Relaxed structures from a DFT study of these cases:
- bis(ethylcyclopentadienyl)ruthenium adsorbed on a full inhibitor layer of hexanethiol (bound by HexSH → C6H13S* + ½ H2; 5.7 per nm²) on bare Ru(0001)
- the reaction Ru(EtCp)2 → C14H17Ru* + H* (by C-H scission; Ru(EtCp)2 = bis(ethylcyclopentadienyl)ruthenium) at a full inhibitor layer of hexanethiol (bound by HexSH → C6H13S* + ½ H2; 5.7 per nm²) on bare Ru(0001)
- the reaction [C6H13S]* + Ru(EtCp)2 → EtCp* + [C6H13S]Ru(EtCp) (Ru(EtCp)2 = bis(ethylcyclopentadienyl)ruthenium) at a full inhibitor layer of hexanethiol (bound by HexSH → C6H13S* + ½ H2; 5.7 per nm²) on bare Ru(0001)
- bis(ethylcyclopentadienyl)ruthenium adsorbed on a full inhibitor layer of hexanethiol (bound by HexSH → C6H13S* + ½ H2; 5.7 per nm²), less one molecule per cell, on bare Ru(0001)
- the reaction Ru(EtCp)2 → C14H17Ru* + H* (by C-H scission; Ru(EtCp)2 = bis(ethylcyclopentadienyl)ruthenium) at a full inhibitor layer of hexanethiol (bound by HexSH → C6H13S* + ½ H2; 5.7 per nm²), less one molecule per cell, on bare Ru(0001)
- the reaction [C6H13S]* + Ru(EtCp)2 → EtCp* + [C6H13S]Ru(EtCp) (Ru(EtCp)2 = bis(ethylcyclopentadienyl)ruthenium) at a full inhibitor layer of hexanethiol (bound by HexSH → C6H13S* + ½ H2; 5.7 per nm²), less one molecule per cell, on bare Ru(0001)

They can include metastable forms and reference structures, such as a clean host or a free molecule. Learned potentials proposed many of the starting structures, and made any amorphous part.

A slab (C62H122Ru101S8), relaxed in r2SCAN+rVV10 with the first 50 atoms held:
293
Lattice="13.485 0 0 -6.7425 11.6784 0 0 0 35" pbc="T T F"
Ru 0 1.557 6
Ru 2.697 1.557 6
Ru 5.394 1.557 6
Ru 8.091 1.557 6
Ru 10.788 1.557 6
Ru -1.349 3.893 6
Ru 1.348 3.893 6
Ru 4.045 3.893 6
Ru 6.742 3.893 6
Ru 9.439 3.893 6
Ru -2.697 6.229 6
Ru 0 6.229 6
Ru 2.697 6.229 6
Ru 5.394 6.229 6
Ru 8.091 6.229 6
Ru -4.046 8.564 6
Ru -1.349 8.564 6
Ru 1.348 8.564 6
Ru 4.045 8.564 6
Ru 6.742 8.564 6
Ru -5.394 10.9 6
Ru -2.697 10.9 6
Ru 0 10.9 6
Ru 2.697 10.9 6
Ru 5.394 10.9 6
Ru 1.348 0.779 8.126
Ru 4.045 0.779 8.126
Ru 6.742 0.779 8.126
Ru 9.439 0.779 8.126
Ru 12.136 0.779 8.126
Ru 0 3.114 8.126
Ru 2.697 3.114 8.126
Ru 5.394 3.114 8.126
Ru 8.091 3.114 8.126
Ru 10.788 3.114 8.126
Ru -1.349 5.45 8.126
Ru 1.348 5.45 8.126
Ru 4.045 5.45 8.126
Ru 6.742 5.45 8.126
Ru 9.439 5.45 8.126
Ru -2.697 7.786 8.126
Ru 0 7.786 8.126
Ru 2.697 7.786 8.126
Ru 5.394 7.786 8.126
Ru 8.091 7.786 8.126
Ru -4.046 10.121 8.126
Ru -1.349 10.121 8.126
Ru 1.348 10.121 8.126
Ru 4.045 10.121 8.126
Ru 6.742 10.121 8.126
Ru 0.003 1.567 10.241
Ru 8.088 1.552 10.222
Ru 4.04 3.892 10.235
Ru -2.707 6.229 10.223
Ru 0.005 6.219 10.24
Ru 2.697 6.228 10.249
Ru 5.394 6.236 10.239
Ru 1.347 8.56 10.232
Ru 4.039 8.56 10.245
Ru -5.393 10.906 10.235
Ru -2.699 10.894 10.245
Ru 0.007 10.905 10.247
Ru 2.693 10.905 10.239
Ru 5.405 10.895 10.249
Ru 2.688 1.557 10.253
Ru 5.395 1.562 10.257
Ru 10.784 1.555 10.253
Ru -1.356 3.889 10.264
Ru 1.343 3.887 10.252
Ru 6.739 3.893 10.26
Ru 9.434 3.91 10.256
Ru 8.126 6.205 10.29
Ru -4.041 8.557 10.25
Ru -1.352 8.556 10.263
Ru 6.739 8.566 10.252
Ru 9.452 0.74 12.308
Ru 1.336 0.82 12.329
Ru 4.07 0.785 12.305
Ru 6.724 0.767 12.316
Ru 12.117 0.815 12.322
Ru 0.008 3.122 12.297
Ru 2.663 3.115 12.345
Ru 5.408 3.115 12.326
Ru 8.063 3.068 12.302
Ru 10.824 3.094 12.316
Ru -1.28 5.426 12.317
Ru 1.318 5.414 12.283
Ru 4.029 5.44 12.302
Ru 6.718 5.458 12.316
Ru -2.693 7.835 12.325
Ru 0.016 7.773 12.315
Ru 2.736 7.759 12.325
Ru 5.417 7.761 12.303
Ru 8.061 7.793 12.32
Ru -4.044 10.113 12.311
Ru -1.348 10.117 12.316
Ru 1.353 10.102 12.304
Ru 4.055 10.111 12.307
Ru 6.748 10.12 12.314
Ru 9.438 5.398 12.577
S -2.477 6.347 14.012
S 1.343 8.589 14.035
S -5.369 10.928 14.009
S 10.809 0.019 14.075
S 5.365 0.059 14.113
S 3.949 3.967 14.075
S 6.73 7.075 14.134
S 9.129 3.718 14.179
H -0.285 4.898 15.322
H -1.706 3.898 15.416
H 4.823 7.818 15.422
H 5.968 1.882 15.527
H 7.16 4.133 15.5
H 6.186 8.937 15.542
H 2.375 4.91 15.599
C 5.899 7.883 15.6
H 7.112 0.533 15.662
C 6.052 0.8 15.664
C 8.223 4.29 15.701
C 3.454 4.751 15.682
H 3.947 5.726 15.699
H -0.045 9.435 15.747
H 9.255 0.559 15.799
C 10.348 0.563 15.774
H 10.679 1.603 15.834
H 8.396 5.367 15.76
C -2.076 5.974 15.786
H -4.799 8.815 15.85
C 1.015 9.16 15.758
H -3.317 9.733 15.791
C -5.078 10.942 15.831
C -1.203 4.741 15.902
H 1.61 10.069 15.881
H 2.209 0.19 16.031
H -1.574 6.876 16.148
H -3.025 5.868 16.318
C -4.309 9.708 16.259
H -6.064 11.005 16.301
H 0.8 7.209 16.646
H 3.362 2.921 16.801
H 2.404 7.908 16.816
C 1.334 8.148 16.839
H 3.849 10.35 16.774
H 5.278 11.372 16.814
C 5.359 0.316 16.922
H 4.318 0.66 16.931
H 8.412 2.512 16.898
H 0.819 3.129 16.858
C 8.708 3.566 16.941
H 4.914 3.743 16.884
C 3.829 3.911 16.882
H 6.057 6.156 16.86
C 6.323 7.22 16.893
H -1.417 10.898 16.931
C 4.184 11.389 16.887
H -0.698 2.269 16.963
H 9.804 3.575 16.965
H 7.415 7.257 16.981
C -0.867 4.381 17.345
C -0.109 3.062 17.443
H -2.411 8.375 17.688
H -0.273 5.183 17.804
H -3.897 7.457 17.761
C -4.183 9.584 17.775
H -1.788 4.314 17.94
H 4.604 7.829 18.047
H 7.142 0.497 18.099
C 5.699 7.859 18.128
C 10.494 0.264 18.242
H 9.403 0.391 18.238
C 6.091 0.81 18.164
H 6.104 1.908 18.169
H 7.08 4.159 18.226
C 8.177 4.201 18.221
C 3.411 4.581 18.186
H 2.321 4.711 18.194
H 8.433 5.268 18.229
H 3.835 5.592 18.226
C -3.396 8.343 18.173
C 0.948 8.706 18.207
H -0.135 8.888 18.227
H 5.968 8.922 18.171
H -5.182 9.546 18.232
H -3.696 10.478 18.186
H 1.418 9.692 18.337
H 10.906 1.274 18.368
H 1.886 1.383 18.35
H 0.381 0.512 18.619
C 0.215 2.664 18.876
C 0.985 1.354 18.971
H 0.795 3.465 19.349
H 5.898 6.092 19.337
H 0.873 6.828 19.266
H 3.7 10.081 19.329
H 3.467 2.775 19.355
H 4.944 3.716 19.418
C 3.848 3.801 19.417
C 6.138 7.161 19.409
H 2.414 7.653 19.382
C 1.329 7.82 19.383
C 4.131 11.085 19.443
C 5.515 0.305 19.479
H 8.477 2.474 19.473
H -0.716 2.588 19.454
C 8.718 3.544 19.483
H 9.816 3.604 19.482
H -1.502 6.827 19.541
H 7.232 7.214 19.49
H -1.228 10.885 19.478
H 5.219 10.944 19.477
H 4.465 0.615 19.567
H -3.051 5.998 19.652
C -3.21 8.161 19.671
H 1.293 1.144 19.998
C -2.488 6.864 20.013
H -2.653 9.015 20.073
H -4.186 8.19 20.172
H 7.367 0.584 20.503
H 4.42 7.71 20.573
C 10.388 0.025 20.749
H 9.316 0.228 20.658
C 6.309 0.814 20.674
H 6.243 1.908 20.706
C 3.396 4.427 20.728
H 2.301 4.484 20.745
C 5.512 7.732 20.672
C 0.905 8.422 20.717
H -0.179 8.589 20.704
H 7.084 4.094 20.761
C 8.178 4.175 20.758
H 8.394 5.25 20.751
H 3.75 5.463 20.775
H 5.786 8.788 20.767
H 1.361 9.415 20.82
H 10.863 1.005 20.882
H -3.794 11.352 21.006
H -2.349 6.748 21.091
H -6.471 11.228 21.302
C -4.326 10.751 21.728
H 5.699 5.913 21.839
H 0.793 6.574 21.842
H 3.524 2.617 21.909
C 3.89 3.648 21.938
C 5.934 6.977 21.925
C 1.275 7.553 21.911
H 3.419 9.857 21.866
C -5.744 10.679 21.881
C 5.879 0.228 22.01
C 8.749 3.544 22.019
H 4.983 3.604 21.958
H 2.354 7.383 21.955
H -0.748 10.819 22.007
C 3.887 10.838 21.978
H 8.539 2.471 22.05
H 9.835 3.667 22.052
H 7.011 7.066 22.086
H 4.953 10.676 22.144
H 4.834 0.451 22.234
H 12.604 1.382 22.576
C -3.736 9.863 22.681
H 6.485 0.622 22.83
H 5.431 7.357 22.817
H -2.678 9.695 22.811
H 8.334 3.995 22.922
H 3.558 4.096 22.877
H 0.971 8.012 22.854
C 7.462 9.757 22.935
H 3.481 11.304 22.878
H 1.538 2.59 23.318
H -0.845 3.003 23.276
H 6.485 9.483 23.304
H 11.161 2.048 23.354
C 12.249 1.992 23.409
C -4.783 9.236 23.43
Ru -4.863 11.401 23.739
H 8.791 7.187 23.948
C 1.708 1.866 24.099
H 3.945 1.749 24.194
C -4.643 8.158 24.459
C 2.985 1.418 24.559
H -2.477 8.135 24.633
C -0.789 1.394 24.737
C 0.69 1.183 24.84
H 12.192 0.438 24.905
H 7.975 8.195 25.124
C -3.357 8.228 25.272
C 2.766 0.454 25.59
H -1.107 2.054 25.555
C 1.355 0.309 25.762
H -3.289 9.182 25.797
H -3.318 7.423 26.007
H -3.209 11.611 26.141
H -5.879 11.331 26.465

A slab (C48H104Ru100S8), relaxed in r2SCAN+rVV10 with the first 50 atoms held:
260
Lattice="13.485 0 0 -6.7425 11.6784 0 0 0 30" pbc="T T F"
Ru 0 1.557 6
Ru 2.697 1.557 6
Ru 5.394 1.557 6
Ru 8.091 1.557 6
Ru 10.788 1.557 6
Ru -1.349 3.893 6
Ru 1.348 3.893 6
Ru 4.045 3.893 6
Ru 6.742 3.893 6
Ru 9.439 3.893 6
Ru -2.697 6.229 6
Ru 0 6.229 6
Ru 2.697 6.229 6
Ru 5.394 6.229 6
Ru 8.091 6.229 6
Ru -4.046 8.564 6
Ru -1.349 8.564 6
Ru 1.348 8.564 6
Ru 4.045 8.564 6
Ru 6.742 8.564 6
Ru -5.394 10.9 6
Ru -2.697 10.9 6
Ru 0 10.9 6
Ru 2.697 10.9 6
Ru 5.394 10.9 6
Ru 1.348 0.779 8.126
Ru 4.045 0.779 8.126
Ru 6.742 0.779 8.126
Ru 9.439 0.779 8.126
Ru 12.136 0.779 8.126
Ru 0 3.114 8.126
Ru 2.697 3.114 8.126
Ru 5.394 3.114 8.126
Ru 8.091 3.114 8.126
Ru 10.788 3.114 8.126
Ru -1.349 5.45 8.126
Ru 1.348 5.45 8.126
Ru 4.045 5.45 8.126
Ru 6.742 5.45 8.126
Ru 9.439 5.45 8.126
Ru -2.697 7.786 8.126
Ru 0 7.786 8.126
Ru 2.697 7.786 8.126
Ru 5.394 7.786 8.126
Ru 8.091 7.786 8.126
Ru -4.046 10.121 8.126
Ru -1.349 10.121 8.126
Ru 1.348 10.121 8.126
Ru 4.045 10.121 8.126
Ru 6.742 10.121 8.126
Ru 0.003 1.567 10.241
Ru 8.09 1.553 10.222
Ru 4.04 3.891 10.235
Ru -2.707 6.229 10.223
Ru 0.005 6.218 10.241
Ru 5.393 6.236 10.239
Ru 1.346 8.56 10.232
Ru 4.039 8.561 10.245
Ru -5.392 10.907 10.234
Ru -2.7 10.894 10.245
Ru 0.007 10.905 10.247
Ru 2.693 10.906 10.238
Ru 5.404 10.896 10.248
Ru 2.688 1.557 10.254
Ru 5.394 1.562 10.257
Ru 10.784 1.555 10.253
Ru -1.356 3.89 10.265
Ru 1.344 3.887 10.253
Ru 6.74 3.892 10.26
Ru 9.433 3.911 10.257
Ru 2.697 6.227 10.251
Ru 8.127 6.205 10.29
Ru -4.042 8.557 10.251
Ru -1.352 8.556 10.264
Ru 6.738 8.565 10.251
Ru 9.455 0.739 12.307
Ru 1.335 0.82 12.329
Ru 4.072 0.783 12.308
Ru 6.729 0.768 12.314
Ru 12.115 0.817 12.322
Ru 0.007 3.121 12.298
Ru 2.664 3.115 12.346
Ru 5.407 3.115 12.325
Ru 8.066 3.071 12.303
Ru 10.824 3.096 12.314
Ru -1.281 5.426 12.32
Ru 1.317 5.413 12.284
Ru 4.029 5.437 12.304
Ru 6.717 5.458 12.315
Ru -2.694 7.835 12.326
Ru 0.015 7.774 12.315
Ru 2.735 7.76 12.326
Ru 5.417 7.76 12.3
Ru 8.059 7.793 12.319
Ru -4.043 10.113 12.312
Ru -1.349 10.117 12.316
Ru 1.353 10.1 12.303
Ru 4.053 10.112 12.306
Ru 6.746 10.119 12.311
Ru 9.437 5.397 12.582
S -2.478 6.35 14.015
S 1.34 8.589 14.039
S -5.379 10.921 14.003
S 10.813 0.025 14.081
S 5.384 0.078 14.11
S 3.94 3.967 14.086
S 6.732 7.069 14.136
S 9.11 3.729 14.195
H -1.702 3.919 15.417
H -0.289 4.934 15.358
H 4.783 7.809 15.371
H 5.922 1.909 15.54
H 7.119 4.172 15.479
H 6.126 8.95 15.489
H 2.332 4.923 15.568
C 5.855 7.893 15.566
H 7.072 0.569 15.718
C 10.302 0.621 15.747
C 6.011 0.828 15.682
C 8.18 4.312 15.701
C 3.411 4.774 15.673
H 3.895 5.753 15.678
H -0.043 9.471 15.74
H 9.21 0.601 15.751
H 10.616 1.668 15.777
H 8.367 5.386 15.764
C -2.1 5.986 15.798
C 1.017 9.194 15.751
H -3.348 9.772 15.822
C -5.157 10.911 15.833
C -1.215 4.761 15.921
H -4.795 8.797 15.853
H 1.613 10.106 15.85
H 2.073 0.18 16.073
H -1.614 6.894 16.167
H -3.056 5.868 16.314
C -4.347 9.707 16.271
H -6.163 10.916 16.264
H 0.792 7.27 16.696
H 3.301 2.978 16.848
H 2.408 7.951 16.816
H 3.829 10.444 16.805
H 5.23 11.503 16.84
C 5.275 0.337 16.911
H 4.23 0.665 16.873
H -0.683 2.288 16.915
H 8.315 2.535 16.906
H 0.82 3.176 16.871
H 4.857 3.794 16.914
C 3.773 3.967 16.9
H 5.986 6.207 16.885
C 6.27 7.266 16.879
C 1.341 8.207 16.853
H -1.487 10.918 16.915
C 4.135 11.495 16.894
C 8.628 3.584 16.952
H 9.724 3.574 16.999
H 7.364 7.285 16.961
C -0.117 3.072 17.435
C -0.897 4.381 17.363
H -3.868 7.483 17.797
H -2.42 8.464 17.773
C -4.246 9.596 17.79
H -1.826 4.282 17.942
H -0.324 5.183 17.85
H 4.576 7.947 18.035
C 5.673 7.965 18.094
H 5.955 9.026 18.082
C 10.413 0.392 18.228
H 6.991 0.53 18.187
H 9.316 0.454 18.228
C 5.935 0.832 18.193
H 5.931 1.929 18.211
H 6.983 4.234 18.189
C 8.081 4.233 18.219
C 3.352 4.69 18.175
H 2.263 4.833 18.167
H 8.378 5.29 18.24
H 3.786 5.698 18.174
C -3.421 8.392 18.221
C 0.991 8.809 18.212
H -0.088 9.012 18.247
H -5.252 9.521 18.224
H -3.805 10.512 18.202
H 10.766 1.428 18.315
H 1.482 9.788 18.305
H 0.391 0.503 18.431
H 1.905 1.395 18.357
C 0.96 1.309 18.902
C 0.187 2.62 18.858
H 0.896 6.965 19.328
H -0.754 2.512 19.412
H 0.754 3.403 19.375
H 5.807 6.278 19.427
C 6.13 7.328 19.4
H 7.228 7.297 19.416
H 2.458 7.756 19.386
C 1.378 7.949 19.406
H 3.751 10.248 19.372
H -1.454 10.877 19.429
C 4.121 11.279 19.447
C 5.273 0.297 19.454
H 4.214 0.587 19.467
H 8.261 2.495 19.479
H 3.341 2.957 19.458
C 8.553 3.552 19.497
H 9.651 3.56 19.529
H 4.856 3.84 19.455
C 3.765 3.97 19.45
H 5.216 11.207 19.457
H -1.514 6.964 19.649
H -3.028 6.066 19.709
C -3.282 8.219 19.727
H 1.191 1.002 19.925
C -2.515 6.954 20.091
H -4.279 8.194 20.184
H -2.78 9.097 20.15
C 5.63 8.05 20.641
H 4.534 8.095 20.614
H 5.97 9.09 20.612
H 9.292 0.307 20.726
H 7.004 0.496 20.708
C 5.944 0.779 20.733
H 6.908 4.204 20.712
C 3.341 4.709 20.712
H 2.252 4.841 20.702
H 3.764 5.72 20.692
C 1.002 8.601 20.731
H -0.079 8.792 20.74
C 10.385 0.222 20.753
H 10.761 1.25 20.82
H 5.922 1.875 20.758
C 8.005 4.209 20.756
H 8.296 5.266 20.769
H 1.482 9.586 20.793
H -2.404 6.838 21.171
H 0.882 6.793 21.919
C 6.086 7.396 21.938
C 1.384 7.763 21.943
C 5.295 0.219 21.99
H 4.236 0.487 22.035
H 8.174 2.477 22.049
H 3.326 2.994 22.038
C 8.472 3.529 22.035
H 4.847 3.883 22.037
C 3.761 3.997 21.989
H 5.743 6.359 21.997
H 7.177 7.384 22.006
H 2.461 7.574 21.965
H 3.675 10.096 21.959
H -1.384 10.806 22.009
C 4.065 11.116 21.988
H 9.562 3.562 22.117
H 5.154 11.049 22.055
H 5.701 7.927 22.812
H 5.773 0.598 22.896
H 8.055 4.008 22.923
H 3.444 4.543 22.88
H 1.113 8.258 22.877
H 3.703 11.587 22.904

A slab (C62H122Ru101S8), relaxed in r2SCAN+rVV10 with the first 50 atoms held:
293
Lattice="13.485 0 0 -6.7425 11.6784 0 0 0 35" pbc="T T F"
Ru 0 1.557 6
Ru 2.697 1.557 6
Ru 5.394 1.557 6
Ru 8.091 1.557 6
Ru 10.788 1.557 6
Ru -1.349 3.893 6
Ru 1.348 3.893 6
Ru 4.045 3.893 6
Ru 6.742 3.893 6
Ru 9.439 3.893 6
Ru -2.697 6.229 6
Ru 0 6.229 6
Ru 2.697 6.229 6
Ru 5.394 6.229 6
Ru 8.091 6.229 6
Ru -4.046 8.564 6
Ru -1.349 8.564 6
Ru 1.348 8.564 6
Ru 4.045 8.564 6
Ru 6.742 8.564 6
Ru -5.394 10.9 6
Ru -2.697 10.9 6
Ru 0 10.9 6
Ru 2.697 10.9 6
Ru 5.394 10.9 6
Ru 1.348 0.779 8.126
Ru 4.045 0.779 8.126
Ru 6.742 0.779 8.126
Ru 9.439 0.779 8.126
Ru 12.136 0.779 8.126
Ru 0 3.114 8.126
Ru 2.697 3.114 8.126
Ru 5.394 3.114 8.126
Ru 8.091 3.114 8.126
Ru 10.788 3.114 8.126
Ru -1.349 5.45 8.126
Ru 1.348 5.45 8.126
Ru 4.045 5.45 8.126
Ru 6.742 5.45 8.126
Ru 9.439 5.45 8.126
Ru -2.697 7.786 8.126
Ru 0 7.786 8.126
Ru 2.697 7.786 8.126
Ru 5.394 7.786 8.126
Ru 8.091 7.786 8.126
Ru -4.046 10.121 8.126
Ru -1.349 10.121 8.126
Ru 1.348 10.121 8.126
Ru 4.045 10.121 8.126
Ru 6.742 10.121 8.126
Ru 5.399 1.559 10.247
Ru 8.09 1.56 10.225
Ru 4.046 3.891 10.234
Ru 9.43 3.905 10.245
Ru -2.713 6.228 10.231
Ru 2.688 6.223 10.245
Ru 5.387 6.237 10.244
Ru -4.047 8.56 10.23
Ru -1.349 8.567 10.236
Ru 1.351 8.556 10.226
Ru 4.041 8.559 10.234
Ru -5.393 10.901 10.22
Ru -2.704 10.9 10.243
Ru 0.01 10.908 10.245
Ru 2.698 10.907 10.237
Ru -0.004 1.566 10.258
Ru 2.694 1.561 10.269
Ru 10.784 1.56 10.26
Ru -1.362 3.9 10.272
Ru 1.354 3.893 10.262
Ru 6.747 3.896 10.263
Ru 0.009 6.213 10.251
Ru 8.124 6.211 10.288
Ru 6.735 8.566 10.254
Ru 5.404 10.9 10.252
Ru 9.462 0.742 12.294
Ru 4.092 0.762 12.308
Ru 6.735 0.776 12.316
Ru 12.101 0.825 12.327
Ru -0.013 3.099 12.303
Ru 5.416 3.119 12.333
Ru 8.078 3.086 12.314
Ru 10.819 3.104 12.319
Ru -1.326 5.442 12.309
Ru 4.033 5.426 12.298
Ru 6.715 5.464 12.306
Ru -2.693 7.808 12.269
Ru 0.022 7.792 12.283
Ru 2.729 7.759 12.316
Ru 5.41 7.772 12.302
Ru 8.059 7.801 12.314
Ru -4.033 10.104 12.306
Ru -1.365 10.107 12.302
Ru 1.354 10.113 12.293
Ru 4.041 10.127 12.299
Ru 6.737 10.12 12.311
Ru 1.343 0.766 12.353
Ru 2.705 3.124 12.37
Ru 1.28 5.415 12.376
Ru 9.44 5.437 12.578
H 1.395 2.248 13.365
S 1.328 8.597 14.024
S 5.42 0.099 14.117
S 4.176 3.981 14.127
S -2.617 6.518 14.102
S -5.319 10.879 14.051
S 3.992 11.576 14.141
S 9.152 3.755 14.195
S 6.718 7.228 14.171
C 0.91 5.367 14.523
H 0.502 3.231 14.827
H 1.939 5.554 14.834
H 0.334 6.262 14.754
H 1.781 11.486 15.087
C 0.308 4.2 15.305
H -0.782 4.308 15.322
H 7.235 4.62 15.348
H 6.155 9.27 15.332
H 5.166 5.717 15.4
C 9.487 0.102 15.51
H 2.783 0.469 15.494
H 4.906 8.033 15.533
H -2.745 8.428 15.52
C 5.983 8.219 15.577
C 5.533 0.975 15.749
H 9.456 1.176 15.702
H 6.438 1.582 15.681
C 8.261 4.455 15.676
C 4.398 4.995 15.676
H -4.183 7.412 15.685
C -3.089 7.402 15.671
H -0.346 8.528 15.713
C -4.921 11.657 15.672
H 1.057 0.748 15.807
H 4.673 1.647 15.78
H 8.719 5.43 15.844
H 3.45 5.528 15.787
C 0.722 8.754 15.765
H 0.829 9.817 15.976
H 11.312 2.204 16.31
H 2.24 2.38 16.536
H 2.903 9.934 16.592
C 0.825 4.087 16.714
H 1.245 6.865 16.665
H -4.139 9.916 16.676
C 3.153 10.985 16.735
H -1.379 6.791 16.775
C 1.426 7.928 16.825
H 2.512 8.062 16.762
H -0.323 11.028 16.828
H 4.238 11.012 16.83
C 5.563 0.02 16.923
H 7.614 2.789 16.881
H 9.33 3.083 16.933
C 8.363 3.586 16.915
H -2.732 5.696 16.937
C -2.467 6.76 16.892
C 6.58 7.802 16.904
H 7.646 8.051 16.927
H -5.846 10.21 16.944
C -4.877 10.707 16.851
H -2.066 11.054 16.903
H 4.181 3.331 17.032
H 5.8 3.987 16.968
C 4.743 4.261 16.957
H 6.526 6.713 16.997
H 12.844 0.17 17.168
C 1.767 3.11 17.173
C 11.59 2.012 17.337
C 12.417 0.94 17.791
C 0.447 4.854 17.867
H -0.269 5.657 17.88
H 4.864 6.118 18.046
H 4.801 8.253 18.042
H 1.451 11.413 18.006
C 2.54 11.532 18.02
H 3.182 0.196 18.092
H 9.461 0.931 18.058
H 7.317 5.038 18.134
H 3.311 5.336 18.119
C 5.88 8.446 18.099
H -2.538 8.511 18.145
H 5.98 9.537 18.05
C -4.578 11.478 18.133
H 1.509 0.673 18.167
Ru -0.12 2.824 18.206
C 8.206 4.402 18.199
C 4.387 5.142 18.154
H -3.971 7.507 18.238
C -2.876 7.466 18.184
H -0.168 8.21 18.242
C 0.916 8.375 18.195
C 5.66 0.761 18.253
H 6.573 1.366 18.254
H 4.832 1.476 18.342
H 9.048 5.102 18.277
H 1.044 9.457 18.274
C 11.251 2.803 18.483
H 10.678 3.716 18.479
C 1.95 3.251 18.583
C 1.133 4.341 19.016
C 12.578 1.068 19.207
H 2.591 2.648 19.208
H 4.215 10.953 19.217
H 2.665 7.83 19.334
H 2.882 9.839 19.323
C 3.126 10.902 19.278
H 8.885 2.767 19.43
H 1.402 6.638 19.359
H -1.25 6.78 19.438
C 1.575 7.711 19.394
C 6.422 7.941 19.431
C -4.772 10.702 19.427
H -0.24 10.815 19.393
H 7.162 3.031 19.483
H 4.496 3.486 19.535
C 8.124 3.552 19.462
C 4.752 4.551 19.511
H -2.666 5.761 19.486
C -2.346 6.809 19.455
H 6.283 6.855 19.491
H 7.506 8.102 19.47
H -4.112 9.827 19.465
H -5.793 10.307 19.454
H -1.981 10.907 19.475
C -1.073 11.523 19.469
C 11.862 2.228 19.647
H 5.833 4.595 19.656
H 13.14 0.399 19.84
H 1.025 4.697 20.029
H 9.564 0.996 20.428
H 2.991 5.254 20.502
H 1.602 0.811 20.56
H 4.681 8.479 20.57
C 5.769 8.599 20.637
H 5.94 9.68 20.594
C 2.67 11.599 20.552
H 3.243 0.236 20.657
C 8.294 4.361 20.742
H 7.607 5.217 20.734
C 4.068 5.26 20.671
H 4.358 6.315 20.666
C -2.803 7.52 20.722
H -3.899 7.576 20.727
H -0.031 8.222 20.724
C 1.064 8.271 20.716
H -2.448 8.558 20.694
H 1.591 11.464 20.678
C -4.539 11.579 20.653
C 5.785 0.614 20.78
H 6.72 1.182 20.774
H 4.988 1.365 20.832
H 9.3 4.794 20.753
H 1.309 9.335 20.776
C 11.758 2.754 21.045
H -1.873 3.838 20.994
H 10.857 2.349 21.52
H 0.395 2.821 21.475
H 4.471 11.313 21.72
C 3.396 11.127 21.803
C -0.523 2.437 21.924
H 1.348 6.493 21.934
C 1.618 7.553 21.939
H 8.75 2.679 22.036
H 7.055 3.145 22.041
C 8.073 3.537 22.003
C 4.375 4.644 22.027
C -2.319 6.849 22.001
H -1.231 6.75 22.007
H 2.71 7.607 21.968
C 6.274 8.045 21.961
H 7.358 8.155 22.042
H 3.262 10.054 21.963
H -5.918 10.625 22.031
H -0.186 10.675 22.003
H -1.94 10.831 22.049
C -4.858 10.884 21.969
C -1.006 11.398 22.01
H -0.401 1.36 22.059
H 4.069 3.593 22.056
H -2.741 5.846 22.104
H 6.045 6.981 22.054
H -4.291 9.955 22.073
H 5.444 4.679 22.248
H 3.036 11.644 22.696
H 3.852 5.165 22.832
H 5.823 8.559 22.813
H -4.621 11.518 22.826
H 5.813 0.3 22.932
H -0.64 2.881 22.914
H 8.238 4.129 22.906
H -2.606 7.42 22.887
H 1.237 7.989 22.866
